Relaxed structures: I-4 Ni3P(110) on P-3m1 Ag2BaS2(0001)

3 cells of Ni3P(110) on 5 of Ag2BaS2(0001), with [001] along [11-20]; the film is strained by +0.8% and +0.5% in the plane and −0.4% along its normal. The learned potential PET-MAD placed the film on the substrate, for up to three pairs of terminations. DFT then relaxed up to 6 Å on each side of the interface, with the rest of the substrate held and the rest of the film rigid, and the same atoms of each slab alone.

The interface (40 Ag, 20 Ba, 72 Ni, 24 P and 40 S atoms), relaxed in r2SCAN+rVV10:
196
Lattice="4.3526 0 0 -2.1763 18.8474 0 0 0 53.76" pbc="T T F"
Ag 2.178 1.256 7.173
Ag 0.002 5.025 7.173
Ag 2.178 8.794 7.173
Ag 0.002 12.564 7.173
Ag 2.178 16.333 7.173
S 0.001 2.513 7.646
S 2.178 6.282 7.646
S 0.001 10.052 7.646
S 2.178 13.821 7.646
S 0.001 17.591 7.646
Ba 0.002 0 9.575
Ba 2.179 3.77 9.575
Ba 0.002 7.539 9.575
Ba 2.179 11.309 9.575
Ba 0.002 15.078 9.575
S 2.179 1.255 11.418
S 0.003 5.025 11.418
S 2.179 8.794 11.418
S 0.003 12.564 11.418
S 2.179 16.333 11.418
Ag 0 2.513 12.302
Ag 2.176 6.283 12.302
Ag 0 10.052 12.302
Ag 2.176 13.821 12.302
Ag 0 17.591 12.302
Ag 2.176 1.256 14.082
Ag 0 5.026 14.082
Ag 2.176 8.795 14.082
Ag 0 12.565 14.082
Ag 2.176 16.334 14.082
S 0 2.513 14.95
S 2.176 6.283 14.95
S 0 10.052 14.95
S 2.176 13.821 14.95
S 0 17.591 14.95
Ba 0 0 16.793
Ba 2.176 3.77 16.793
Ba 0 7.539 16.793
Ba 2.176 11.308 16.793
Ba 0 15.078 16.793
S 2.176 1.256 18.637
S 0 5.026 18.637
S 2.176 8.795 18.637
S 0 12.565 18.637
S 2.176 16.334 18.637
Ag 0 2.513 19.505
Ag 2.176 6.283 19.505
Ag 0 10.052 19.505
Ag 2.176 13.821 19.505
Ag 0 17.591 19.505
Ag 2.176 1.256 21.285
Ag 0 5.026 21.285
Ag 2.176 8.795 21.285
Ag 0 12.565 21.285
Ag 2.176 16.334 21.285
S 0 2.513 22.153
S 2.176 6.283 22.153
S 0 10.052 22.153
S 2.176 13.821 22.153
S 0 17.591 22.153
Ba 0 0 23.996
Ba 2.176 3.77 23.996
Ba 0 7.539 23.996
Ba 2.176 11.308 23.996
Ba 0 15.078 23.996
S 2.176 1.256 25.84
S 0 5.026 25.84
S 2.176 8.795 25.84
S 0 12.565 25.84
S 2.176 16.334 25.84
Ag 0 2.513 26.708
Ag 2.176 6.283 26.708
Ag 0 10.052 26.708
Ag 2.176 13.821 26.708
Ag 0 17.591 26.708
Ag 2.176 1.256 28.488
Ag 0 5.026 28.488
Ag 2.176 8.795 28.488
Ag 0 12.565 28.488
Ag 2.176 16.334 28.488
S 2.137 6.229 29.343
S 2.243 13.83 29.302
S -0.153 2.561 29.42
S 0.061 10.063 29.375
S -0.029 17.605 29.365
Ba -0.061 7.47 31.116
Ba 0.119 15.035 31.119
Ba 4.302 0.03 31.201
Ba 2.308 11.426 31.239
Ba 1.899 3.808 31.383
S 2.12 8.885 32.711
S 2.341 16.312 32.854
S 2.015 1.248 33.216
S -0.463 5.029 33.335
S 0.245 12.437 33.267
Ag 0.171 17.396 33.785
Ag -0.105 9.686 33.862
Ag -0.217 2.427 34.093
Ag 1.944 7.072 34.259
Ag -0.555 14.551 34.375
Ni 0.534 11.66 35.527
Ni 1.893 1.448 35.575
Ni 3.099 5.178 35.601
Ni -0.332 7.738 35.909
Ni -1.462 17.853 35.864
Ni 1.634 14.001 35.951
Ni 2.73 9.998 36.058
P 2.747 12.179 36.112
Ni 0.762 3.713 36.155
P 0.844 5.916 36.161
Ni 0.559 16.281 36.202
P 0.744 18.481 36.159
P 2.909 3.178 36.534
P 0.606 9.595 36.546
P -1.609 15.766 36.589
Ni 4.118 1.354 36.869
Ni 1.884 7.712 36.969
Ni -0.468 13.889 37.005
Ni 1.922 5.019 37.849
Ni -0.397 11.3 37.813
Ni 1.774 17.549 37.943
Ni -0.355 6.268 37.996
Ni 1.687 12.522 38.025
Ni -0.439 18.81 37.991
Ni 1.823 2.339 38.27
Ni -0.413 8.662 38.318
Ni -0.325 3.602 38.43
Ni 1.79 9.893 38.433
Ni 1.691 14.913 38.372
Ni -0.452 16.169 38.48
Ni 4.034 0.956 39.291
Ni 1.875 7.233 39.327
Ni -0.361 13.498 39.362
P 0.691 5.334 39.634
P 2.803 11.612 39.637
P 0.609 17.923 39.67
P 2.996 2.65 40.165
Ni 2.838 4.939 40.221
P 0.794 8.925 40.183
Ni 0.605 11.218 40.209
P -1.415 15.207 40.209
Ni -1.571 17.534 40.256
Ni 1.799 0.846 40.575
Ni 0.843 3.226 40.583
Ni -0.363 7.103 40.581
Ni 2.989 9.505 40.589
Ni 1.771 13.38 40.599
Ni 0.795 15.797 40.602
Ni 0.816 5.318 41.902
Ni 2.993 11.601 41.902
Ni 0.816 17.883 41.902
Ni 3.954 1.458 41.958
Ni 1.778 7.74 41.958
Ni -0.398 14.022 41.958
Ni 2.81 3.632 42.274
P 2.966 5.922 42.316
Ni 0.634 9.915 42.274
P 0.789 12.205 42.316
Ni -1.543 16.197 42.274
P -1.387 18.487 42.316
P 0.624 3.232 42.839
P 2.8 9.515 42.839
P 0.624 15.797 42.839
Ni 1.838 1.347 43.171
Ni -0.339 7.629 43.171
Ni 1.838 13.912 43.171
Ni -0.4 4.988 44.077
Ni 1.776 11.271 44.077
Ni -0.4 17.553 44.077
Ni 1.784 6.216 44.201
Ni -0.392 12.498 44.201
Ni 1.784 18.78 44.201
Ni 3.946 2.341 44.492
Ni 1.77 8.624 44.492
Ni -0.407 14.906 44.492
Ni 1.795 3.607 44.556
Ni -0.381 9.889 44.556
Ni 1.795 16.172 44.556
Ni 1.902 1.048 45.562
Ni -0.275 7.33 45.562
Ni 1.902 13.613 45.562
P 2.929 5.496 46.037
P 0.752 11.778 46.037
P -1.424 18.061 46.037
Ni 0.74 4.952 46.338
Ni 2.916 11.235 46.338
Ni 0.74 17.517 46.338
P 0.819 2.765 46.437
P 2.995 9.048 46.437
P 0.819 15.331 46.437
Ni 4.005 0.978 46.564
Ni 3.01 3.394 46.603
Ni 1.829 7.261 46.564
Ni 0.834 9.676 46.603
Ni -0.348 13.543 46.564
Ni -1.343 15.959 46.603

The strained slab of I-4 Ni3P(110) alone (72 Ni and 24 P atoms), relaxed in r2SCAN+rVV10:
96
Lattice="4.3526 0 0 -2.1763 18.8474 0 0 0 24" pbc="T T F"
Ni 2.985 5.168 6.648
Ni 0.808 11.45 6.648
Ni -1.368 17.733 6.648
Ni 1.813 1.317 6.68
Ni -0.364 7.599 6.681
Ni 1.812 13.882 6.681
P 0.803 5.816 6.794
P -1.374 12.099 6.793
P 0.803 18.381 6.794
Ni 0.735 3.637 6.914
Ni 2.911 9.919 6.913
Ni 0.734 16.201 6.914
P 2.929 3.067 7.187
P 0.752 9.35 7.187
P -1.424 15.632 7.187
Ni 4.074 1.24 7.672
Ni 1.897 7.523 7.672
Ni -0.279 13.805 7.672
Ni 1.783 4.962 8.689
Ni -0.393 11.244 8.689
Ni 1.784 17.526 8.689
Ni -0.417 6.216 8.751
Ni 1.759 12.498 8.751
Ni -0.417 18.78 8.751
Ni 1.772 2.343 9.03
Ni -0.405 8.626 9.031
Ni 1.772 14.908 9.031
Ni -0.408 3.594 9.148
Ni 1.768 9.877 9.148
Ni -0.408 16.159 9.148
Ni 4.025 0.957 10.067
Ni 1.849 7.24 10.067
Ni -0.327 13.522 10.067
P 0.637 5.364 10.414
P 2.813 11.646 10.414
P 0.637 17.928 10.414
P 2.96 2.655 10.904
P 0.784 8.938 10.905
P -1.392 15.22 10.905
Ni 2.817 4.948 10.976
Ni 0.641 11.23 10.976
Ni -1.535 17.513 10.976
Ni 1.79 0.841 11.335
Ni 0.81 3.234 11.312
Ni -0.387 7.123 11.335
Ni 2.986 9.516 11.312
Ni 1.789 13.406 11.335
Ni 0.81 15.799 11.312
Ni 0.812 5.319 12.64
Ni 2.989 11.601 12.64
Ni 0.813 17.884 12.64
Ni 3.951 1.458 12.696
Ni 1.774 7.74 12.696
Ni -0.402 14.023 12.696
Ni 2.806 3.633 13.012
Ni 0.63 9.915 13.012
Ni -1.546 16.198 13.012
P 2.962 5.923 13.054
P 0.786 12.205 13.054
P -1.391 18.488 13.054
P 0.62 3.233 13.577
P 2.796 9.515 13.577
P 0.62 15.797 13.577
Ni 1.834 1.347 13.909
Ni -0.342 7.63 13.909
Ni 1.834 13.912 13.909
Ni -0.404 4.989 14.815
Ni 1.772 11.271 14.815
Ni -0.404 17.553 14.815
Ni 1.78 6.216 14.94
Ni -0.396 12.498 14.94
Ni 1.78 18.781 14.94
Ni 3.942 2.342 15.231
Ni 1.766 8.624 15.231
Ni -0.41 14.907 15.231
Ni 1.791 3.607 15.294
Ni -0.385 9.89 15.294
Ni 1.791 16.172 15.294
Ni 1.898 1.048 16.3
Ni -0.278 7.331 16.3
Ni 1.898 13.613 16.3
P 2.925 5.496 16.776
P 0.749 11.779 16.776
P -1.428 18.061 16.776
Ni 0.736 4.953 17.077
Ni 2.912 11.235 17.077
Ni 0.736 17.518 17.077
P 0.815 2.766 17.175
P 2.991 9.048 17.175
P 0.815 15.331 17.175
Ni 4.001 0.979 17.303
Ni 3.006 3.394 17.341
Ni 1.825 7.261 17.303
Ni 0.83 9.677 17.341
Ni -0.351 13.543 17.303
Ni -1.347 15.959 17.341
